Relaxed structures: Fm-3m Ag(110) on F-43m TiCoSb(110)

2 cells of Ag(110) on 1 of TiCoSb(110), with [001] along [1-10]; the film is strained by +1.1% and +1.1% in the plane and −0.7% along its normal. The learned potential PET-MAD placed the film on the substrate, for up to three pairs of terminations. DFT then relaxed up to 6 Å on each side of the interface, with the rest of the substrate held and the rest of the film rigid, and the same atoms of each slab alone.

The interface (Ag16Co11Sb11Ti11), relaxed in r2SCAN+rVV10:
49
Lattice="4.1292 0 0 0 5.8395 0 0 0 46.08" pbc="T T F"
Sb 4.126 2.806 6.719
Ti 4.128 5.751 7.032
Co 2.061 4.296 7.066
Co 4.126 1.406 8.946
Ti 2.066 2.919 8.877
Sb 2.063 5.836 8.993
Sb 4.128 2.91 10.984
Co 2.063 4.369 11.036
Ti 0.001 5.83 11.024
Sb 2.065 0 13.06
Co 0 1.46 13.06
Ti 2.065 2.92 13.06
Ti 0 0 15.125
Sb 0 2.92 15.125
Co 2.065 4.38 15.125
Sb 2.065 0 17.189
Co 0 1.46 17.189
Ti 2.065 2.92 17.189
Ti 0 0 19.254
Sb 0 2.92 19.254
Co 2.065 4.38 19.254
Sb 2.065 0 21.318
Co 0 1.46 21.318
Ti 2.065 2.92 21.318
Sb 0 2.912 23.385
Co 2.065 4.375 23.373
Ti 0 5.829 23.378
Sb 2.065 0.01 25.425
Co 0 1.428 25.448
Ti 2.065 2.923 25.447
Co 2.065 4.37 27.396
Sb 0 2.865 27.532
Ti 0 5.744 27.482
Ag 2.065 2.727 29.513
Ag 2.065 5.742 29.561
Ag 0 4.241 30.834
Ag 0 1.307 30.872
Ag 2.065 2.766 32.335
Ag 2.065 5.687 32.352
Ag 0 4.227 33.733
Ag 0 1.304 33.753
Ag 2.064 2.766 35.2
Ag 2.064 5.686 35.2
Ag 4.128 1.309 36.606
Ag 4.128 4.229 36.606
Ag 2.062 2.765 38.103
Ag 2.062 5.684 38.103
Ag 4.124 1.304 39.395
Ag 4.124 4.224 39.395

The strained slab of Fm-3m Ag(110) alone (Ag16), relaxed in r2SCAN+rVV10:
16
Lattice="4.1292 0 0 0 5.8395 0 0 0 23.04" pbc="T T F"
Ag 2.059 2.747 6.604
Ag 2.06 5.666 6.604
Ag 4.126 1.287 7.894
Ag 4.126 4.207 7.897
Ag 2.064 2.754 9.399
Ag 2.061 5.675 9.399
Ag 4.128 1.294 10.798
Ag 0 4.213 10.799
Ag 2.065 2.748 12.24
Ag 2.065 5.668 12.24
Ag 4.128 1.291 13.646
Ag 4.128 4.211 13.646
Ag 2.062 2.747 15.144
Ag 2.062 5.667 15.144
Ag 4.125 1.286 16.436
Ag 4.125 4.206 16.436
